Relaxed structures: In0.3125Ga0.6875As/In0.3125Al0.375Ga0.3125As on In0.25Al0.75As(001)

Each layer is strained to the substrate's lattice, and an alloy is one quasirandom cell.

Bulk In0.3125Al0.375Ga0.3125As, strained in its (001) plane (6 Al, 16 As, 5 Ga and 5 In atoms), relaxed in r2SCAN+rVV10:
32
Lattice="8.1614 0 0 0 8.1614 0 0 0 11.6248" pbc="T T T"
Al 0.027 0 0.727
Ga 0.028 4.081 0.726
Ga 4.049 4.081 0.727
Ga 4.048 8.16 0.728
As 6.122 8.071 2.048
As 6.132 4.168 2.073
As 2.034 0.013 2.155
As 2.025 4.071 2.178
Ga 6.137 6.137 3.547
Al 2.023 2.026 3.556
In 6.145 2.026 3.56
Al 2.024 6.138 3.556
As 4.082 6.122 4.907
As 3.975 2.042 4.972
As 0.001 6.218 4.996
As 0.115 1.941 5.064
In 0.036 4.087 6.534
In 4.047 4.089 6.539
Al 0.031 8.159 6.54
In 4.048 8.155 6.544
As 6.216 0.096 7.993
As 6.122 3.985 8.082
As 1.94 8.148 8.104
As 2.042 4.089 8.195
Al 2.024 2.022 9.522
Ga 6.136 2.022 9.523
Al 2.026 6.136 9.52
In 6.136 6.142 9.521
As 0.001 2.037 10.949
As 4.079 2.025 10.926
As 0.108 6.125 11.005
As 3.977 6.132 10.98

A superlattice of the two layers (9 Al, 48 As, 24 Ga and 15 In atoms), relaxed in r2SCAN:
96
Lattice="8.1614 0 0 0 8.1614 0 0 0 34.8649" pbc="T T T"
In 0.039 4.128 0.72
Ga 4.035 4.131 0.739
In 0.046 8.106 0.712
In 4.034 8.117 0.72
As 6.03 4.178 2.16
As 6.124 8.064 2.242
As 2.123 4.105 2.308
As 2.039 8.147 2.392
Ga 2.058 2.059 3.729
In 6.11 2.061 3.683
Ga 2.055 6.108 3.75
Ga 6.105 6.102 3.667
As 4.112 6.118 5.111
As 8.13 6.104 5.09
As 4.004 2.041 5.21
As 0.081 2.05 5.188
Ga 4.089 4.111 6.536
Ga 8.154 4.108 6.533
Ga 4.089 8.129 6.535
Ga 8.154 8.128 6.534
As 6.12 4.079 7.943
As 2.041 4.179 7.877
As 2.053 8.06 7.896
As 6.106 0.004 7.964
In 2.059 2.052 9.373
Ga 6.102 2.057 9.371
Ga 2.056 6.106 9.351
Ga 6.106 6.108 9.357
As 0.013 6.123 10.696
As 8.061 2.034 10.811
As 4.068 6.038 10.777
As 4.179 2.133 10.894
In 0.005 4.117 12.346
Ga 4.087 4.122 12.333
In 4.084 8.13 12.347
In 0.004 8.121 12.361
As 6.025 4.199 13.824
As 2.143 4.075 13.862
As 6.118 8.05 13.94
As 2.052 0.018 13.973
Ga 2.072 2.075 15.341
In 6.103 2.076 15.332
Ga 2.067 6.098 15.286
Ga 6.097 6.091 15.362
As 0.031 6.097 16.683
As 4.051 6.106 16.745
As 0.099 2.069 16.802
As 3.994 2.059 16.861
Al 0.039 8.127 18.1
Ga 0.043 4.125 18.154
Ga 4.038 4.122 18.213
Ga 4.039 8.125 18.158
As 6.137 8.066 19.449
As 6.147 4.176 19.511
As 2.011 4.11 19.637
As 2.019 8.131 19.573
Al 2.017 2.017 20.952
In 6.154 2.018 20.978
Al 2.019 6.145 21.026
Ga 6.147 6.145 20.976
As 4.092 6.126 22.345
As 3.97 2.038 22.378
As 8.155 6.223 22.445
As 0.123 1.938 22.481
Al 0.031 0.004 23.968
In 4.048 0.001 23.973
In 0.036 4.08 23.961
In 4.047 4.082 23.966
As 6.22 0.099 25.415
As 6.125 3.982 25.514
As 1.936 8.148 25.527
As 2.038 4.088 25.628
Al 2.017 2.014 26.948
Ga 6.142 2.014 26.95
In 6.147 6.148 26.948
Al 2.018 6.141 26.951
As 4.079 2.011 28.327
As 0.001 2.02 28.389
As 3.978 6.145 28.392
As 0.11 6.139 28.459
Ga 4.05 4.071 29.722
Al 0.028 0.005 29.836
Ga 4.051 0.005 29.779
Ga 0.027 4.071 29.776
As 6.102 4.153 31.084
As 6.094 8.078 31.144
As 2.067 0.031 31.247
As 2.056 4.048 31.185
Al 2.071 2.064 32.646
In 6.088 2.059 32.635
Al 2.06 6.097 32.56
Ga 6.081 6.091 32.583
As 0.009 6.11 33.897
As 4.049 6.022 34.014
As 0.1 2.04 34.056
As 3.979 2.145 34.171
